Relaxed crystal structures

GdRhSi3 (I4mm), relaxed in r2SCAN:
{"group": "I4mm", "cell": {"a": 4.169, "c": 9.784}, "sites": [["Gd", "2a", 0, 0, 0], ["Rh", "2a", 0, 0, 0.3445], ["Si", "2a", 0, 0, 0.5826], ["Si", "4b", 0, 0.5, 0.2336]]}

GdRh2GeSi (I4mm), relaxed in r2SCAN:
{"group": "I4mm", "cell": {"a": 4.084, "c": 10.187}, "sites": [["Gd", "2a", 0, 0, 0], ["Si", "2a", 0, 0, 0.3736], ["Ge", "2a", 0, 0, 0.6198], ["Rh", "4b", 0, 0.5, 0.2564]]}

GdRh2GeSi (I4mm), relaxed in PBE:
{"group": "I4mm", "cell": {"a": 4.107, "c": 10.256}, "sites": [["Gd", "2a", 0, 0, 0], ["Si", "2a", 0, 0, 0.3741], ["Ge", "2a", 0, 0, 0.6195], ["Rh", "4b", 0, 0.5, 0.2569]]}

GdRh2BeSi (I4mm), relaxed in r2SCAN:
{"group": "I4mm", "cell": {"a": 4.08, "c": 9.45}, "sites": [["Gd", "2a", 0, 0, 0], ["Si", "2a", 0, 0, 0.3692], ["Be", "2a", 0, 0, 0.6318], ["Rh", "4b", 0, 0.5, 0.2457]]}

GdPt2BeSi (I4mm), relaxed in PBE:
{"group": "I4mm", "cell": {"a": 4.017, "c": 10.1}, "sites": [["Gd", "2a", 0, 0, 0], ["Si", "2a", 0, 0, 0.3843], ["Be", "2a", 0, 0, 0.6177], ["Pt", "4b", 0, 0.5, 0.2424]]}

GdPt2BeSi (I4mm), relaxed in r2SCAN:
{"group": "I4mm", "cell": {"a": 3.991, "c": 10.087}, "sites": [["Gd", "2a", 0, 0, 0], ["Si", "2a", 0, 0, 0.3835], ["Be", "2a", 0, 0, 0.6177], ["Pt", "4b", 0, 0.5, 0.2431]]}

GdRh2SiB (I4mm), relaxed in PBE:
{"group": "I4mm", "cell": {"a": 3.962, "c": 9.515}, "sites": [["Gd", "2a", 0, 0, 0], ["Si", "2a", 0, 0, 0.3792], ["B", "2a", 0, 0, 0.6256], ["Rh", "4b", 0, 0.5, 0.2363]]}

GdIr2GeSi (I4mm), relaxed in r2SCAN:
{"group": "I4mm", "cell": {"a": 4.103, "c": 10.159}, "sites": [["Gd", "2a", 0, 0, 0], ["Si", "2a", 0, 0, 0.3738], ["Ge", "2a", 0, 0, 0.6183], ["Ir", "4b", 0, 0.5, 0.2565]]}

GdCoSi3 (I4mm), relaxed in PBE:
{"group": "I4mm", "cell": {"a": 4.076, "c": 9.555}, "sites": [["Gd", "2a", 0, 0, 0], ["Co", "2a", 0, 0, 0.3429], ["Si", "2a", 0, 0, 0.5753], ["Si", "4b", 0, 0.5, 0.2419]]}
